Relaxed structures: NaMgRhH6

In NaMgRhH6, every Na atom was replaced by Li, K, Rb or Ag. Each began in the structure of NaMgRhH6, and the atoms and the lattice relaxed within its symmetry.

NaMgRhH6 (F-43m), relaxed in PBEsol (our DFT code):
{"group": "F-43m", "cell": {"a": 6.766}, "sites": [["H", "24g", 0.0065, 0.25, 0.25], ["Mg", "4b", 0, 0, 0.5], ["Na", "4a", 0, 0, 0], ["Rh", "4c", 0.25, 0.25, 0.25]]}

NaMgRhH6 (F-43m), relaxed in AM05 (VASP):
{"group": "F-43m", "cell": {"a": 6.784}, "sites": [["H", "24g", 0.0072, 0.25, 0.25], ["Mg", "4b", 0, 0, 0.5], ["Na", "4a", 0, 0, 0], ["Rh", "4c", 0.25, 0.25, 0.25]]}

NaMgRhH6 (F-43m), relaxed in r2SCAN+SOC (our DFT code):
{"group": "F-43m", "cell": {"a": 6.797}, "sites": [["H", "24g", 0.0086, 0.25, 0.25], ["Mg", "4b", 0, 0, 0.5], ["Na", "4a", 0, 0, 0], ["Rh", "4c", 0.25, 0.25, 0.25]]}

NaMgRhH6 (F-43m), relaxed in mBEEF (VASP):
{"group": "F-43m", "cell": {"a": 6.807}, "sites": [["H", "24g", 0.0101, 0.25, 0.25], ["Mg", "4b", 0, 0, 0.5], ["Na", "4a", 0, 0, 0], ["Rh", "4c", 0.25, 0.25, 0.25]]}

LiMgRhH6 (F-43m), relaxed in PBEsol (our DFT code):
{"group": "F-43m", "cell": {"a": 6.527}, "sites": [["H", "24g", 0.0015, 0.25, 0.75], ["Li", "4a", 0, 0, 0], ["Mg", "4b", 0, 0, 0.5], ["Rh", "4c", 0.25, 0.25, 0.25]]}

LiMgRhH6 (F-43m), relaxed in r2SCAN+SOC (our DFT code):
{"group": "F-43m", "cell": {"a": 6.575}, "sites": [["H", "24g", 0.0016, 0.25, 0.25], ["Li", "4a", 0, 0, 0], ["Mg", "4b", 0, 0, 0.5], ["Rh", "4c", 0.25, 0.25, 0.25]]}

LiMgRhH6 (F-43m), relaxed in mBEEF (VASP):
{"group": "F-43m", "cell": {"a": 6.559}, "sites": [["H", "24g", 0.0023, 0.25, 0.25], ["Li", "4a", 0, 0, 0], ["Mg", "4b", 0, 0, 0.5], ["Rh", "4c", 0.25, 0.25, 0.25]]}

KMgRhH6 (F-43m), unstable to distortion according to a learned potential, relaxed in PBEsol (our DFT code):
{"group": "F-43m", "cell": {"a": 7.151}, "sites": [["H", "24g", 0.0184, 0.25, 0.25], ["K", "4a", 0, 0, 0], ["Mg", "4b", 0, 0, 0.5], ["Rh", "4c", 0.25, 0.25, 0.25]]}

KMgRhH6 (F-43m), unstable to distortion according to a learned potential, relaxed in r2SCAN+SOC (our DFT code):
{"group": "F-43m", "cell": {"a": 7.208}, "sites": [["H", "24g", 0.0208, 0.25, 0.25], ["K", "4a", 0, 0, 0], ["Mg", "4b", 0, 0, 0.5], ["Rh", "4c", 0.25, 0.25, 0.25]]}

KMgRhH6 (F-43m), unstable to distortion according to a learned potential, relaxed in mBEEF (VASP):
{"group": "F-43m", "cell": {"a": 7.275}, "sites": [["H", "24g", 0.0237, 0.25, 0.25], ["K", "4a", 0, 0, 0], ["Mg", "4b", 0, 0, 0.5], ["Rh", "4c", 0.25, 0.25, 0.25]]}

RbMgRhH6 (F-43m), unstable to distortion according to a learned potential, relaxed in PBEsol (our DFT code):
{"group": "F-43m", "cell": {"a": 7.393}, "sites": [["H", "24g", 0.0255, 0.25, 0.25], ["Mg", "4b", 0, 0, 0.5], ["Rb", "4a", 0, 0, 0], ["Rh", "4c", 0.25, 0.25, 0.25]]}

RbMgRhH6 (F-43m), unstable to distortion according to a learned potential, relaxed in r2SCAN+SOC (our DFT code):
{"group": "F-43m", "cell": {"a": 7.464}, "sites": [["H", "24g", 0.028, 0.25, 0.25], ["Mg", "4b", 0, 0, 0.5], ["Rb", "4a", 0, 0, 0], ["Rh", "4c", 0.25, 0.25, 0.25]]}

RbMgRhH6 (F-43m), unstable to distortion according to a learned potential, relaxed in mBEEF (VASP):
{"group": "F-43m", "cell": {"a": 7.521}, "sites": [["H", "24g", 0.0305, 0.25, 0.25], ["Mg", "4b", 0, 0, 0.5], ["Rb", "4a", 0, 0, 0], ["Rh", "4c", 0.25, 0.25, 0.25]]}

AgMgRhH6 (F-43m), unstable to distortion according to a learned potential, relaxed in PBEsol (our DFT code):
{"group": "F-43m", "cell": {"a": 6.679}, "sites": [["Ag", "4a", 0, 0, 0], ["H", "24g", 0.0027, 0.25, 0.25], ["Mg", "4b", 0, 0, 0.5], ["Rh", "4c", 0.25, 0.25, 0.25]]}

AgMgRhH6 (F-43m), unstable to distortion according to a learned potential, relaxed in AM05 (VASP):
{"group": "F-43m", "cell": {"a": 6.678}, "sites": [["Ag", "4a", 0, 0, 0], ["H", "24g", 0.0027, 0.25, 0.25], ["Mg", "4b", 0, 0, 0.5], ["Rh", "4c", 0.25, 0.25, 0.25]]}

AgMgRhH6 (F-43m), unstable to distortion according to a learned potential, relaxed in r2SCAN+SOC (our DFT code):
{"group": "F-43m", "cell": {"a": 6.753}, "sites": [["Ag", "4a", 0, 0, 0], ["H", "24g", 0.0066, 0.25, 0.25], ["Mg", "4b", 0, 0, 0.5], ["Rh", "4c", 0.25, 0.25, 0.25]]}

AgMgRhH6 (F-43m), unstable to distortion according to a learned potential, relaxed in mBEEF (VASP):
{"group": "F-43m", "cell": {"a": 6.768}, "sites": [["Ag", "4a", 0, 0, 0], ["H", "24g", 0.0084, 0.25, 0.25], ["Mg", "4b", 0, 0, 0.5], ["Rh", "4c", 0.25, 0.25, 0.25]]}

AgMgRhH6 (F-43m), held on the lattice of NaMgRhH6, relaxed in r2SCAN (our DFT code):
{"group": "F-43m", "cell": {"a": 6.797}, "sites": [["Ag", "4a", 0, 0, 0], ["H", "24g", 0.008, 0.25, 0.25], ["Mg", "4b", 0, 0, 0.5], ["Rh", "4c", 0.25, 0.25, 0.25]]}

AgMgRhH6 (F-43m), held on the lattice of NaMgRhH6, relaxed in PBEsol (our DFT code):
{"group": "F-43m", "cell": {"a": 6.766}, "sites": [["Ag", "4a", 0, 0, 0], ["H", "24g", 0.0055, 0.25, 0.25], ["Mg", "4b", 0, 0, 0.5], ["Rh", "4c", 0.25, 0.25, 0.25]]}

AgMgRhH6 (F-43m), held on the lattice of NaMgRhH6, relaxed in r2SCAN+SOC (our DFT code):
{"group": "F-43m", "cell": {"a": 6.797}, "sites": [["Ag", "4a", 0, 0, 0], ["H", "24g", 0.0079, 0.25, 0.25], ["Mg", "4b", 0, 0, 0.5], ["Rh", "4c", 0.25, 0.25, 0.25]]}

AgMgRhH6 (F-43m), held on the lattice of NaMgRhH6, relaxed in mBEEF (VASP):
{"group": "F-43m", "cell": {"a": 6.807}, "sites": [["Ag", "4a", 0, 0, 0], ["H", "24g", 0.0096, 0.25, 0.25], ["Mg", "4b", 0, 0, 0.5], ["Rh", "4c", 0.25, 0.25, 0.25]]}
